Relaxed structures from a DFT study of the gas-phase protolysis MoCp(CO)2(NO) + N2H4 → Mo(NH2NH)(CO)2(NO) + CpH

They can include metastable forms and fragments. Learned potentials proposed many of the starting structures.

A free molecule (2 C, 3 H, 1 Mo, 3 N and 3 O atoms, singlet), relaxed in ωB97X-D3(BJ):
12
pbc="F F F"
Mo -0.281 -0.069 0.004
C -2.128 0.321 -0.647
O -3.194 0.538 -1.004
C -0.231 -1.669 -1.171
O -0.188 -2.586 -1.859
N 0.798 1.596 -0.092
H 1.107 2.551 -0.201
N 1.784 0.684 0.384
H 2.12 0.876 1.321
H 2.557 0.521 -0.251
N -0.96 -1.094 1.294
O -1.384 -1.669 2.22

The products' complex (7 C, 9 H, 1 Mo, 3 N and 3 O atoms, singlet), relaxed in ωB97X-D3(BJ):
23
pbc="F F F"
Mo -0.769 -0.758 -0.733
C 1.539 0.113 1.522
H 2.382 -0.534 1.781
C 1.613 1.408 1.158
H 2.527 1.994 1.035
C 0.227 1.969 0.971
H 0.018 2.728 1.748
C -0.667 0.768 1.2
H -1.716 0.872 1.474
C 0.126 -0.319 1.533
H -0.224 -1.223 2.034
C -1.25 -1.66 -2.487
O -1.58 -2.185 -3.444
C -2.195 0.604 -1.111
O -3 1.386 -1.338
N -1.927 -1.837 0.111
O -2.662 -2.531 0.707
N 0.949 0.082 -1.658
H 0.08 2.47 -0.001
H 1.501 0.792 -1.186
N 1.337 -1.191 -1.115
H 1.673 -1.817 -1.837
H 2.016 -1.13 -0.364
